Relaxed structures: amorphous SiO2/HfO2 with an oxide layer of 50% Al and 50% Pr

Each slab has the added oxide between SiO2 below and HfO2 above. Learned potentials melted, quenched and relaxed it. DFT then relaxed only its middle, for up to 12 steps.

A slab (Al4Hf24O108Pr4Si24), relaxed in r2SCAN:
164
Lattice="10.5 0 0 0 10.5 0 0 0 29" pbc="T T F"
O 6.786 10.088 5.315
O 1.712 0.873 5.443
O 9.535 0.22 5.52
O 4.285 0.281 5.508
O 4.627 8.132 5.574
O 4.343 5.45 5.822
O 7.779 2.079 5.874
O 3.583 2.873 5.867
O 2.183 6.984 5.89
Si 5.308 9.598 5.926
Si 8.001 0.454 6.053
Si 3.167 1.306 6.076
O 9.868 6.897 6.199
Si 0.483 0.132 6.255
Si 3.774 6.914 6.286
O 8.024 4.979 6.466
O 0.832 9.074 6.528
Si 4.42 4.039 6.65
Si 0.841 7.464 6.677
Si 7.532 3.424 6.798
O 5.934 3.531 6.856
Si 8.569 6.41 7.089
O 7.524 7.674 7.33
O 5.565 9.463 7.523
O 7.997 10.326 7.582
O 0.487 0.898 7.702
O 3.092 1.121 7.681
O 3.866 6.94 7.93
O 8.294 2.97 8.149
Si 7.041 9.083 8.084
O 3.903 4.361 8.164
O 1.005 6.893 8.201
Si 1.804 0.98 8.646
O 9.058 6.115 8.599
Si 3.947 5.738 9.037
Si 10.247 7.056 9.247
O 9.791 8.643 9.43
O 2.032 10.072 9.473
O 6.905 8.751 9.636
Si 8.395 3.355 9.724
O 1.681 2.159 9.774
O 7.469 4.62 10.022
O 2.677 5.688 10.023
O 5.216 5.729 10.021
O 9.966 3.493 10.051
O 10.038 0.819 10.181
Si 0.273 2.213 10.607
Si 9.822 9.778 10.619
O 0.297 6.611 10.678
O 6.115 0.426 10.79
O 7.906 2.265 10.861
Si 6.125 4.737 10.916
O 5.476 3.147 11.028
Si 6.887 9.512 11.048
Si 2.197 9.619 11.035
Si 1.868 6.515 11.139
O 2.559 8.024 11.219
Si 6.464 1.868 11.454
O 8.447 9.726 11.46
O 0.591 9.479 11.604
O 2.97 0.17 11.924
O 0.492 2.38 12.195
O 6.211 8.635 12.199
O 6.439 5.242 12.371
O 1.779 5.768 12.527
Pr 3.609 2.326 12.852
O 6.167 1.665 13.031
O 4.048 4.616 13.604
Si 0.29 1.937 13.78
Si 6.265 8.423 13.809
Al 5.64 5.35 13.92
O 10.172 0.468 14.029
Pr 0.861 8.654 13.968
Al 2.564 5.501 14.065
O 1.843 1.944 14.259
O 5.449 7.107 14.259
O 7.784 8.399 14.336
O 5.511 9.654 14.547
Al 5.926 0.877 14.632
O 2.507 7.136 14.681
O 9.788 2.77 14.754
O 9.882 6.944 14.754
O 4.368 1.609 14.973
O 2.461 9.755 15.094
O 1.688 4.519 15.226
O 6.646 4.793 15.228
Si 8.862 7.987 15.495
O 7.216 0.969 15.791
O 9.769 9.3 15.792
Hf 2.697 0.939 15.938
Pr 9.771 4.887 15.894
Hf 9.313 0.858 16.021
Pr 3.97 8.101 16.044
O 4.127 5.35 16.483
O 0.79 1.301 16.736
Al 2.486 4.757 16.788
O 8.273 7.278 16.78
Hf 6.015 4.864 17.088
O 8.694 2.332 17.45
O 1.045 5.663 17.431
O 3.512 10.337 17.412
O 5.796 2.936 17.649
O 8.144 4.874 17.65
O 2.807 3.156 17.688
O 8.39 10.293 17.806
Hf 6.916 1.245 17.996
O 3.105 7.24 18.033
O 6.05 6.715 18.101
Hf 1.078 2.12 18.59
Hf 7.987 6.859 18.763
O 10.016 7.816 18.915
O 0.067 3.705 19.047
Hf 1.366 6.869 19.018
O 5.188 1.079 19.205
Hf 4.251 2.922 19.229
Hf 8.656 3.519 19.225
O 5.012 4.732 19.275
O 0.1 0.675 19.37
Hf 9.345 9.681 19.433
Hf 3.744 10.037 19.406
Hf 4.39 6.669 19.479
O 4.972 8.601 19.569
O 2.639 1.606 19.807
O 7.707 1.764 19.778
O 7.786 5.204 19.95
O 2.467 5.452 19.872
O 7.686 8.548 19.852
O 2.189 8.659 19.884
O 3.714 3.336 21.502
O 8.965 3.332 21.498
O 3.714 6.835 21.5
O 8.963 6.831 21.499
O 3.714 10.333 21.501
O 8.963 10.331 21.499
O 1.185 3.332 21.697
O 6.436 3.331 21.696
O 1.186 6.834 21.696
O 6.435 6.831 21.694
O 1.186 10.334 21.696
O 6.434 10.332 21.694
Hf 2.298 1.583 21.985
Hf 7.548 1.582 21.981
Hf 2.299 5.085 21.985
Hf 7.549 5.082 21.981
Hf 2.3 8.584 21.984
Hf 7.548 8.582 21.981
Hf 4.963 3.332 23.086
Hf 10.211 3.331 23.085
Hf 4.962 6.831 23.085
Hf 10.211 6.831 23.084
Hf 4.962 10.331 23.086
Hf 10.212 10.331 23.085
O 0.856 1.581 23.509
O 3.664 1.585 23.459
O 6.107 1.581 23.507
O 8.914 1.584 23.456
O 0.855 5.082 23.507
O 3.664 5.088 23.46
O 6.107 5.081 23.507
O 8.914 5.083 23.457
O 0.856 8.582 23.509
O 3.665 8.585 23.46
O 6.108 8.581 23.505
O 8.914 8.582 23.456

A slab (Al4Hf24O108Pr4Si24), relaxed in r2SCAN:
164
Lattice="10.5 0 0 0 10.5 0 0 0 29" pbc="T T F"
O 10.209 9.089 5.31
O 7.659 10.104 5.3
O 9.969 1.146 5.397
O 5.818 1.536 5.415
O 5.078 9.391 5.375
O 4.571 6.675 5.491
O 2.568 8.235 5.51
O 1.618 2.688 5.66
Si 9.177 10.267 5.83
Si 6.171 0 5.876
O 4.926 4.071 5.862
O 2.42 5.132 5.902
O 7.561 3.459 6.05
Si 4.148 8.184 5.965
Si 1.2 8.951 6.024
O 1.77 10.483 6.036
Si 0.911 1.338 6.167
Si 6.017 2.934 6.254
Si 4.015 5.354 6.279
Si 1.333 4.062 6.495
O 10.188 4.301 6.502
Si 8.727 3.839 7.139
O 0.701 8.116 7.328
O 6.209 0.022 7.506
O 9.097 10.41 7.471
O 4.386 8.223 7.587
O 0.667 1.459 7.766
O 5.759 2.565 7.825
O 4.184 5.686 7.888
O 1.819 3.884 8.017
O 8.077 5.046 8
O 8.884 2.545 8.112
Si 9.695 1.157 8.356
Si 5.887 1.155 8.616
Si 4.749 7.035 8.648
O 6.361 6.863 8.857
Si 0.97 7.788 8.863
O 1.283 6.191 9.211
Si 7.136 5.514 9.306
O 7.269 0.967 9.483
Si 1.725 4.588 9.461
O 2.065 8.887 9.457
O 4.674 0.898 9.643
O 10.102 8.217 9.65
O 9.865 1.125 9.951
O 5.865 4.668 9.974
O 3.127 4.463 10.234
O 4.212 6.803 10.17
O 0.723 3.547 10.277
O 1.808 1.015 10.519
O 8.146 5.771 10.555
Si 4.477 5.235 10.709
Si 2.051 9.911 10.749
Si 0.52 1.998 10.767
Si 7.651 0.487 10.969
Si 4.716 0.477 11.227
Si 9.911 8.714 11.183
O 8.692 9.791 11.311
O 6.19 10.183 11.438
O 3.515 9.909 11.464
O 0.832 9.343 11.692
O 6.918 7.798 11.826
O 7.731 1.743 11.931
Si 8.055 6.712 11.876
O 9.525 7.417 12.074
O 4.828 1.715 12.242
O 10.483 1.941 12.259
O 4.564 5.063 12.296
Al 6.41 1.845 13.039
Al 6.705 9.076 13.029
O 7.69 5.859 13.246
O 9.347 3.913 13.613
O 6.567 3.513 13.705
Si 10.269 2.543 13.752
O 6.522 0.315 13.925
Al 4.874 4.485 13.884
Si 7.916 4.452 14.053
O 5.431 8.421 14.071
O 1.233 2.74 14.33
O 7.949 8.492 14.356
O 9.316 1.637 14.723
O 5.077 5.843 15.001
O 4.247 3.355 15.055
Hf 6.776 7.064 15.175
O 3.631 10.072 15.269
Hf 5.542 10.094 15.515
O 7.613 4.953 15.554
Pr 2.702 1.736 15.664
Pr 3.397 7.671 15.727
Pr 9.614 8.757 16.197
O 1.245 7.726 16.426
O 0.603 0.401 16.546
O 5.587 8.267 16.489
O 5.473 1.305 16.661
Hf 9.486 1.705 16.715
O -0.001 3.419 16.86
Pr 5.772 3.928 16.868
O 7.894 7.308 16.887
O 8.086 0.032 16.969
O 2.582 5.879 17.816
O 2.43 2.543 17.937
O 7.833 2.553 17.892
O 5.369 5.99 17.921
O 2.929 9.412 18.066
Hf 1.119 4.31 18.193
Hf 6.66 0.77 18.282
Al 1.306 7.437 18.271
O 0.05 6.149 18.439
Hf 6.484 7.57 18.383
O 0.135 8.848 18.496
Hf 1.121 10.487 18.477
O 5.944 9.464 18.667
O 10.137 1.347 18.773
O 4.742 3.889 19.063
O 4.819 0.979 19.389
Hf 3.835 5.857 19.422
Hf 3.509 2.469 19.633
O 10.261 3.992 19.627
Hf 8.827 2.536 19.738
Hf 4.076 9.525 19.678
O 7.86 7.275 19.818
O 4.79 7.608 19.76
Hf 9.271 5.792 19.942
O 2.203 7.457 19.891
O 2.338 0.619 20.037
O 7.591 0.924 20.041
O 2.362 4.265 20.009
O 7.817 4.332 20.031
O 0.531 2.433 21.628
O 5.782 2.436 21.632
O 0.536 5.936 21.63
O 5.785 5.934 21.631
O 0.534 9.438 21.631
O 5.785 9.437 21.632
O 3.06 2.435 21.83
O 8.31 2.434 21.827
O 3.064 5.933 21.829
O 8.313 5.935 21.826
O 3.063 9.435 21.828
O 8.312 9.435 21.835
Hf 1.949 0.684 22.113
Hf 7.199 0.684 22.117
Hf 1.949 4.185 22.115
Hf 7.199 4.184 22.114
Hf 1.951 7.684 22.114
Hf 7.2 7.684 22.116
Hf 4.535 2.434 23.219
Hf 9.786 2.433 23.215
Hf 4.537 5.933 23.218
Hf 9.786 5.933 23.216
Hf 4.537 9.435 23.217
Hf 9.789 9.433 23.219
O 0.584 0.685 23.588
O 3.391 0.685 23.641
O 5.833 0.686 23.59
O 8.643 0.686 23.643
O 0.582 4.184 23.585
O 3.39 4.185 23.643
O 5.832 4.183 23.588
O 8.641 4.184 23.639
O 0.584 7.686 23.587
O 3.393 7.685 23.64
O 5.833 7.683 23.589
O 8.642 7.682 23.642

A slab (Al4Hf24O108Pr4Si24), relaxed in r2SCAN:
164
Lattice="10.5 0 0 0 10.5 0 0 0 29" pbc="T T F"
O 7.376 3.233 5.117
O 6.539 0.26 5.525
Si 7.037 1.801 5.902
O 9.09 5.178 6.017
O 6.461 5.6 6.071
Si 7.638 4.477 6.157
O 8.537 1.467 6.429
O 4.227 7.091 6.53
O 10.352 9.984 6.486
O 5.668 2.308 6.641
O 6.605 8.215 6.589
O 0.634 2.072 6.71
O 10.481 7.232 6.745
Si 6.073 9.755 6.741
Si 5.798 6.813 6.9
O 4.453 9.65 6.878
Si 9.944 0.983 7.016
O 2.06 8.692 7.012
O 3.15 3.108 7.107
O 0.946 4.693 7.118
Si 10.15 5.696 7.142
Si 3.575 8.362 7.348
Si 0.469 8.68 7.262
Si 1.544 3.213 7.448
O 7.687 3.846 7.656
Si 4.573 2.698 7.767
O 6.627 10.364 8.157
O 5.784 6.479 8.507
O 9.738 0.863 8.617
O 9.519 5.755 8.635
O 4.537 1.378 8.723
O 5.279 3.87 8.682
O 0.088 8.867 8.844
O 3.736 7.984 8.937
O 1.504 2.949 9.035
Si 6.876 3.673 9.04
Si 5.978 0.838 9.289
O 6.97 2.121 9.564
Si 4.71 6.91 9.624
Si 10.449 10.298 9.656
O 1.424 0.489 10.022
O 7.433 4.731 10.075
O 3.769 5.68 10.064
Si 8.711 5.739 10.054
Si 1.621 2.052 10.377
O 8.147 7.156 10.59
O 5.645 0.063 10.66
O 5.511 7.477 10.896
O 9.623 10.119 10.981
O 1.553 4.777 11.146
O 0.253 2.558 11.176
O 2.957 2.369 11.317
O 9.57 5.114 11.271
Si 2.878 5.634 11.393
Si 0.218 4.102 11.714
Si 6.944 7.513 11.652
O 2.462 7.137 11.797
O 7.18 9.074 12.123
Si 5.86 10.094 12.203
O 3.729 4.734 12.48
Si 3.559 3.096 12.674
Pr 8.982 0.464 12.896
O 6.644 0.847 12.947
O 6.953 6.652 12.994
O 4.725 9.624 13.156
O 5.026 2.733 13.257
O 0.114 3.893 13.302
Si 2.264 7.655 13.333
O 2.012 9.216 13.648
O 0.474 1.253 13.867
O 2.508 2.868 13.861
O 0.925 6.843 13.915
O 3.602 7.205 14.104
Si 6.124 1.864 14.153
Si 0.924 2.777 14.202
Pr 8.944 7.092 14.434
O 9.8 9.453 14.428
O 7.582 2.498 14.514
Pr 5.341 5.705 14.712
Al 0.924 10.167 14.657
O 7.741 5.307 15.166
O 5.439 1.058 15.385
Pr 4.029 9.211 15.421
Al 1.268 6.585 15.629
O 0.588 3.161 15.683
O 2.054 0.194 15.924
Al 7.594 3.733 15.865
O 5.779 3.663 15.985
O 2.371 5.291 16.056
O 5.534 7.417 16.23
O 10.132 6.698 16.354
O 2.212 7.844 16.387
Al 1.7 3.833 16.839
O 3.203 2.733 17.076
Hf 5.127 2.177 17.164
O 8.226 3.115 17.4
O 4.21 0.359 17.799
Hf 2.158 0.956 17.776
O 7.785 8.091 17.858
O 0.311 10.499 17.933
O 7.766 0.434 17.957
O 1.011 5.006 18.046
O 4.327 5.501 17.999
O 7.614 5.631 18.03
Hf 2.569 6.638 18.023
O 0.806 2.48 18.058
Hf 5.965 6.958 18.181
Hf 9.352 1.56 18.279
Hf 9.382 6.866 18.322
O 3.913 8.062 18.476
O 0.904 7.638 18.765
O 5.76 3.1 18.874
Hf 7.668 4.206 19.394
Hf 7.657 9.576 19.419
Hf 4.409 9.695 19.548
Hf 4.177 4.293 19.616
O 6.016 8.364 19.647
Hf 0.473 9.382 19.604
O 9.351 2.98 19.737
Hf 0.79 3.908 19.665
O 2.383 10.438 19.715
O 2.618 3.012 19.762
O 9.273 8.314 19.802
O 9.439 5.511 19.898
O 5.976 0.345 20.048
O 9.428 0.351 20.026
O 5.983 5.491 20.028
O 2.542 5.639 20.021
O 0.709 4.416 21.663
O 4.203 4.417 21.662
O 7.706 4.421 21.657
O 0.704 9.667 21.66
O 4.212 9.668 21.658
O 7.702 9.669 21.66
O 7.706 1.697 21.844
O 0.705 1.692 21.86
O 4.209 1.692 21.853
O 0.709 6.942 21.855
O 4.206 6.944 21.851
O 7.706 6.945 21.852
Hf 2.456 0.58 22.143
Hf 5.958 0.577 22.142
Hf 9.454 0.579 22.143
Hf 2.457 5.827 22.147
Hf 5.955 5.829 22.142
Hf 9.456 5.831 22.143
Hf 0.706 3.165 23.247
Hf 4.208 3.162 23.244
Hf 7.706 3.163 23.239
Hf 0.706 8.414 23.243
Hf 4.208 8.413 23.242
Hf 7.705 8.414 23.244
O 2.456 4.455 23.621
O 5.955 4.454 23.613
O 9.454 4.457 23.614
O 2.456 9.707 23.611
O 5.955 9.706 23.618
O 9.451 9.707 23.615
O 2.458 2.014 23.67
O 5.961 2.013 23.667
O 9.451 2.016 23.67
O 2.458 7.266 23.671
O 5.955 7.263 23.669
O 9.456 7.265 23.669

A slab (Al4Hf24O108Pr4Si24), relaxed in r2SCAN:
164
Lattice="10.5 0 0 0 10.5 0 0 0 29" pbc="T T F"
O 6.931 1.698 5.15
O 6.355 4.455 5.379
O 7.755 9.486 5.374
O 8.863 3.273 5.499
O 6.727 7.056 5.649
O 9.401 7.14 5.737
Si 7.271 3.165 5.794
Si 6.895 0.259 5.951
O 0.881 2.665 5.987
Si 8.002 7.991 6.035
O 5.298 10.439 5.953
O 4.234 6.1 6.064
Si 5.842 5.8 6.194
O 1.516 6.285 6.202
O 3.029 1.208 6.571
Si 10.006 3.238 6.636
O 3.01 3.944 6.594
Si 10.464 6.344 6.743
Si 2.876 5.554 6.787
Si 2.219 2.569 6.905
O 10.113 4.796 7.082
Si 4.367 0.51 7.157
O 7.133 3.147 7.406
O 7.339 0.576 7.51
O 8.03 8.326 7.62
O 6.109 5.636 7.782
O 9.803 2.257 7.954
O 5.075 1.674 8.059
O 4.183 9.731 8.119
O 10.271 7.116 8.167
Si 6.678 1.872 8.277
O 2.779 5.827 8.387
O 1.797 2.549 8.485
Si 8.895 7.682 8.825
Si 6.424 6.392 9.148
Si 0.378 2.172 9.175
O 5.622 7.786 9.344
O 8.014 6.485 9.398
Si 4.379 8.883 9.508
O 3.09 7.907 9.832
O 6.965 2.044 9.868
Si 2.698 6.34 9.906
O 0.492 0.797 10.042
O 9.07 8.771 10.006
O 10.398 3.31 10.216
O 6.123 5.202 10.16
O 1.217 6.138 10.551
O 4.543 9.931 10.697
O 3.641 5.386 10.851
Si 6.812 2.528 11.417
Si 5.117 4.978 11.351
Si 9.083 8.599 11.629
Si 0.638 0.475 11.655
Si 9.846 3.22 11.726
O 5.479 3.444 11.734
O 8.218 3.294 11.812
O 9.514 6.987 11.821
Si 0.357 6.083 11.905
O 2.128 0.179 12.143
O 10.165 9.732 12.116
Al 3.736 9.896 12.25
O 10.453 1.835 12.381
O 10.377 4.602 12.408
O 6.677 1.329 12.479
O 5.628 6.035 12.51
O 3.889 8.196 12.636
O 7.806 8.571 12.571
O 1.098 6.801 13.124
Si 4.545 6.985 13.405
O 4.525 0.259 13.627
O 3.463 5.771 13.629
Pr 7.676 6.641 13.826
Si 5.931 1.071 13.911
Si 2.094 6.347 14.291
O 5.345 2.427 14.646
O 5.585 7.415 14.574
O 6.972 0.3 14.898
O 2.662 7.637 15.062
O 1.363 5.396 15.341
O 1.416 10.23 15.367
Pr 9.703 0.337 15.526
Pr 2.991 1.383 15.544
O 0.456 2.206 15.72
O 8.17 7.909 15.677
O 7.184 4.828 16.017
O 3.951 4.828 16.193
Pr 6.025 9.075 16.212
Hf 5.485 3.668 16.263
Hf 2.209 8.816 16.531
O 3.861 9.901 16.496
Al 2.418 5.369 16.735
O 0.077 8.613 16.794
Al 9.23 7.442 16.946
O 4.408 2.199 17.32
Al 0.614 2.797 17.321
O 6.943 2.54 17.39
O 9.351 5.834 17.634
O 2.289 6.896 17.644
O 1.744 4.092 17.737
Hf 7.852 4.313 17.848
O 9.349 0.472 17.966
O 1.664 1.536 18.07
O 9.575 3.151 18.142
O 5.576 7.647 18.258
O 5.767 4.513 18.399
O 6.393 10.491 18.372
O 8.885 8.092 18.581
O 1.977 9.283 18.703
Hf 10.395 9.427 18.749
Hf 5.62 1.834 18.847
Hf 9.339 1.747 19.612
Hf 5.639 6.13 19.602
Hf 2.227 7.227 19.615
Hf 5.619 9.18 19.638
O 4.242 0.242 19.686
Hf 2.143 4.082 19.707
O 7.662 5.438 19.667
O 3.555 5.542 19.714
Hf 9.384 6.457 19.705
Hf 2.318 0.803 19.771
O 0.771 5.612 19.799
O 7.459 2.412 20.043
O 3.583 2.67 20.118
O 0.277 0.271 20.161
O 0.337 7.989 20.227
O 0.555 2.82 20.254
O 3.989 8.02 20.261
O 7.089 7.995 20.326
O 9.137 1.405 21.848
O 2.133 6.66 21.849
O 5.639 6.662 21.846
O 9.142 6.655 21.847
O 2.139 1.411 21.851
O 5.641 1.411 21.851
O 2.139 3.936 22.04
O 5.638 3.937 22.037
O 9.138 3.931 22.043
O 2.139 9.186 22.04
O 5.638 9.188 22.038
O 9.14 9.182 22.04
Hf 0.389 2.817 22.332
Hf 3.888 2.82 22.332
Hf 7.387 2.818 22.333
Hf 0.388 8.066 22.333
Hf 3.887 8.072 22.329
Hf 7.388 8.069 22.328
Hf 2.139 0.153 23.433
Hf 5.64 0.154 23.431
Hf 9.139 0.151 23.431
Hf 2.138 5.404 23.431
Hf 5.639 5.404 23.428
Hf 9.139 5.403 23.431
O 0.386 1.443 23.803
O 3.889 1.445 23.803
O 7.389 1.445 23.807
O 0.386 6.693 23.808
O 3.887 6.695 23.799
O 7.388 6.696 23.799
O 0.39 4.252 23.858
O 3.889 4.254 23.857
O 7.386 4.255 23.858
O 0.389 9.502 23.859
O 3.89 9.503 23.859
O 7.388 9.503 23.855

A slab (Al4Hf24O108Pr4Si24), relaxed in r2SCAN:
164
Lattice="10.5 0 0 0 10.5 0 0 0 29" pbc="T T F"
O 0.493 5.216 5.162
O 2.573 7.153 5.349
O 10.473 7.84 5.604
O 10.097 2.412 5.765
Si 1.056 6.641 5.787
O 5.292 7.533 5.869
O 3.752 9.564 5.902
O 7.954 8.522 6.015
Si 0.107 3.94 6.154
O 7.368 5.939 6.229
Si 3.743 7.962 6.202
O 5.491 1.182 6.368
Si 6.806 7.455 6.485
O 10.063 10.273 6.492
O 2.925 1.389 6.64
Si 9.496 8.738 6.557
Si 4.159 0.345 6.794
O 8.011 1.134 6.902
Si 9.605 1.288 6.873
O 1.523 3.655 6.858
O 6.892 3.44 7.022
O 9.396 4.462 7.091
Si 6.64 1.864 7.299
Si 7.82 4.749 7.255
O 1.114 6.364 7.379
Si 2.595 2.684 7.531
O 3.295 7.754 7.766
O 3.906 3.559 7.85
O 6.683 7.696 8.097
O 9.544 8.254 8.118
O 5.128 5.672 8.318
O 4.412 10.347 8.33
O 10.08 1.79 8.367
Si 2.109 6.927 8.511
O 7.615 5.301 8.773
O 6.284 1.548 8.864
O 2.072 2.208 8.967
Si 4.027 4.717 8.971
Si 6.416 6.373 8.981
O 2.712 5.633 9.257
Si 0.57 2.308 9.534
Si 5.31 0.415 9.566
O 1.279 7.799 9.571
Si 10.178 8.152 9.598
O 0.202 3.783 10.09
O 6.012 9.584 10.179
O 4.422 4.109 10.396
O 10.182 9.532 10.422
O 6.087 6.904 10.461
O 9.379 7.036 10.46
O 4.48 1.105 10.761
O 0.539 1.379 10.835
Si 6.057 8.347 11.217
Si 0.224 0.026 11.589
Si 0.635 4.077 11.667
O 2.17 3.603 11.79
Si 3.714 4.115 11.879
O 0.598 5.736 11.907
Si 9.714 6.615 12.008
O 7.412 8.446 12.083
Si 4.841 1.404 12.342
O 4.983 8.344 12.448
O 1.521 10.035 12.452
O 9.439 0.204 12.574
O 6.381 1.117 12.626
O 3.741 5.543 12.553
O 4.548 2.981 12.694
O 10.11 3.39 12.653
O 8.526 5.798 12.73
O 10.039 7.962 12.855
Al 8.733 9.15 12.941
Pr 2.539 7.365 12.989
O 3.813 0.54 13.246
Pr 8.203 2.355 13.248
Si 2.364 0.102 13.81
Al 6.189 8.36 13.869
Si 7.868 5.732 14.233
O 6.526 6.657 14.317
O 7.741 9.22 14.365
O 7.339 4.224 14.512
O 1.658 1.243 14.658
O 2.546 9.204 14.654
O 1.072 6.452 14.751
O 3.711 6.814 15.016
O 5.364 9.121 15.194
O 8.642 1.248 15.253
O 8.858 6.269 15.406
Al 2.391 5.927 15.756
Al 8.262 10.059 15.779
Pr 5.312 5.128 15.943
O 3.058 4.342 15.963
Hf 10.33 7.356 16.115
O 9.724 9.184 16.138
Hf 3.881 8.605 16.184
Pr 2.02 2.286 16.632
Hf 8.531 2.168 16.993
O 1.935 7.098 17.076
O 7.367 0.162 17.217
O 3.665 10.411 17.224
O 10.244 3.099 17.3
O 7.239 3.557 17.25
O 4.847 7.1 17.303
O 1.195 0.406 18.096
O 10.15 7.12 18.128
O 4.958 3.996 18.2
O 1.859 3.893 18.545
O 7.142 7.17 18.652
O 8.758 1.496 18.902
Hf 2.931 10.486 19.008
Hf 1.775 7.158 19.105
Hf 7.094 0.071 19.197
Hf 6.799 3.848 19.183
O 3.383 8.482 19.168
Hf 10.485 3.794 19.271
O 8.632 4.856 19.342
Hf 5.124 7.24 19.256
O 3.447 1.849 19.364
Hf 10.253 0.174 19.461
O 3.339 5.951 19.521
Hf 8.787 7.014 19.524
O 8.67 9.34 19.529
Hf 3.558 3.87 19.555
O 6.382 1.972 19.88
O 0.944 9.009 19.932
O 5.884 9.142 19.885
O 0.552 2.008 20.039
O 5.927 5.442 20.042
O 0.639 5.627 19.998
O 4.638 0.258 21.573
O 9.889 0.255 21.569
O 4.638 3.762 21.575
O 9.89 3.757 21.565
O 4.637 7.258 21.576
O 9.887 7.256 21.566
O 1.918 0.255 21.773
O 7.168 0.254 21.759
O 1.919 3.753 21.769
O 7.168 3.755 21.76
O 1.918 7.256 21.771
O 7.165 7.252 21.767
Hf 0.805 2.004 22.054
Hf 6.053 2.004 22.05
Hf 0.806 5.504 22.051
Hf 6.051 5.502 22.058
Hf 0.804 9.004 22.054
Hf 6.053 9.005 22.053
Hf 8.641 3.752 23.15
Hf 3.392 0.254 23.161
Hf 8.639 0.252 23.151
Hf 3.391 3.754 23.162
Hf 3.391 7.255 23.163
Hf 8.642 7.251 23.152
O 4.688 2.008 23.527
O 9.936 2.007 23.525
O 4.688 5.505 23.537
O 9.937 5.502 23.522
O 4.69 9.007 23.531
O 9.937 9.001 23.525
O 2.245 2.005 23.586
O 7.495 2.002 23.574
O 2.245 5.505 23.582
O 7.496 5.5 23.58
O 2.247 9.005 23.585
O 7.496 9.005 23.575

A slab (Al4Hf24O108Pr4Si24), relaxed in r2SCAN:
164
Lattice="10.5 0 0 0 10.5 0 0 0 29" pbc="T T F"
O 1.396 0.926 5.223
O 4.021 1.155 5.265
O 2.792 8.955 5.27
O 6.609 2.054 5.418
O 0.823 3.657 5.528
Si 2.76 0.124 5.683
O 9.337 1.757 5.67
O 4.261 6.503 5.72
O 4.731 3.863 5.793
Si 0.438 2.083 5.913
Si 5.057 2.26 5.951
O 1.676 6.366 6.117
Si 2.963 7.455 6.101
O 9.622 5.495 6.33
Si 7.914 2.068 6.423
Si 0.707 5.04 6.467
Si 5.08 5.308 6.518
O 6.716 5.609 6.531
O 8.079 3.522 7.128
Si 8.201 5.135 7.1
O 2.84 0.066 7.302
O 0.707 1.94 7.495
O 7.493 1.018 7.614
O 5.08 1.998 7.564
O 3.342 8.028 7.578
O 5.368 9.921 7.877
O 1.086 4.467 7.979
O 4.499 5.243 8.047
Si 3.788 9.513 8.071
Si 6.01 0.874 8.293
O 8.447 5.785 8.557
Si 0.792 3.009 8.698
O 9.944 3.175 9.572
Si 4.594 5.572 9.631
O 1.921 2.338 9.661
O 3.587 9.542 9.681
O 6.119 1.277 9.849
O 6.194 5.547 9.949
Si 7.771 5.924 10.028
O 4.032 7.032 9.988
O 3.549 4.61 10.442
O 7.994 7.44 10.574
Si 3.823 8.374 10.804
Si 9.923 4.003 10.982
O 0.789 4.92 10.977
O 8.589 4.927 11.021
O 3.913 1.485 11.233
Si 5.496 1.848 11.215
Si 2.31 1.861 11.153
O 5.935 3.341 11.625
Si 2.313 4.673 11.556
O 10.172 8.543 11.721
O 1.632 0.532 11.756
O 2.553 8.525 11.807
O 5.08 8.63 11.821
Si 8.632 8.193 11.882
O 2.167 3.141 12.118
O 7.814 9.596 12.109
O 9.888 2.908 12.153
Al 1.06 9.408 12.2
O 5.965 0.909 12.448
O 2.661 5.749 12.654
O 5.607 5.784 12.688
Si 5.622 4.195 13
Si 7.271 0.209 13.155
O 8.157 7.283 13.167
Pr 3.827 10.204 13.245
Hf 6.086 7.559 13.407
O 8.38 1.31 13.479
O 4.302 3.531 13.632
Si 9.596 2.449 13.703
O 1.27 9.492 13.964
Al 2.933 6.669 14.067
O 6.753 4.003 14.185
O 4.182 7.973 14.322
O 6.417 9.86 14.293
O 0.251 1.633 14.457
O 9.303 3.81 14.521
O 1.398 7.003 14.798
O 3.878 0.771 15.233
Al 3.769 3.951 15.218
O 6.5 6.755 15.197
Si 0.864 8.463 15.202
O 3.812 5.699 15.266
Pr 8.721 5.819 15.275
O 6.914 1.705 15.615
O 9.789 8.299 15.598
Si 6.699 3.286 15.66
Pr 1.626 1.266 16.119
O 2.349 3.498 16.084
Hf 5.576 0.354 16.193
O 5.12 3.417 16.258
O 1.712 9.161 16.435
Hf 4.914 6.981 16.459
O 5.764 8.895 16.638
O 7.44 4.137 16.79
Pr 8.92 9.542 17.47
O 0.519 5.569 17.761
O 6.227 6.139 17.802
O 4.211 0.33 17.889
Hf 2.024 4.279 17.95
O 3.818 5.528 17.863
O 0.33 0.263 17.961
O 6.948 0.315 18.002
O 3.827 8.139 18.09
Hf 5.512 4.097 18.264
O 1.101 2.638 18.435
Hf 1.812 9.201 18.491
O 0.009 8.241 18.608
O 3.701 3.177 18.715
Hf 5.661 9.211 18.695
O 7.534 8.28 18.761
O 5.976 2.435 19.313
O 8.765 2.459 19.354
Hf 0.319 6.493 19.503
Al 7.405 1.309 19.643
Hf 4.035 1.423 19.558
Hf 10.395 1.495 19.571
Hf 7.126 6.582 19.613
Hf 3.741 6.675 19.606
O 2.205 0.18 19.903
O 8.96 5.745 19.949
O 2.053 7.755 19.878
O 8.882 0.055 20.017
O 2.034 5.224 19.954
O 5.511 5.179 20.035
O 5.538 0.096 20.143
O 5.427 7.759 20.083
O 0.253 1.237 21.686
O 3.763 1.237 21.688
O 7.252 1.237 21.689
O 0.257 6.488 21.685
O 3.761 6.486 21.687
O 7.255 6.487 21.687
O 0.257 3.957 21.875
O 3.759 3.956 21.877
O 7.261 3.957 21.879
O 0.253 9.208 21.889
O 3.756 9.207 21.886
O 7.251 9.206 21.887
Hf 2.008 5.071 22.163
Hf 5.509 5.074 22.163
Hf 9.008 5.072 22.165
Hf 2.004 10.319 22.17
Hf 5.504 10.324 22.175
Hf 9.001 10.32 22.172
Hf 0.255 2.484 23.269
Hf 3.757 2.485 23.27
Hf 7.257 2.486 23.272
Hf 0.253 7.731 23.275
Hf 3.755 7.732 23.275
Hf 7.251 7.731 23.276
O 2.005 1.185 23.642
O 9.002 1.186 23.645
O 2.004 6.432 23.641
O 5.506 6.434 23.645
O 9.005 6.434 23.643
O 5.505 1.189 23.651
O 2.006 3.627 23.688
O 5.507 3.631 23.69
O 9.009 3.629 23.694
O 2.005 8.875 23.698
O 5.502 8.878 23.704
O 9.001 8.875 23.699
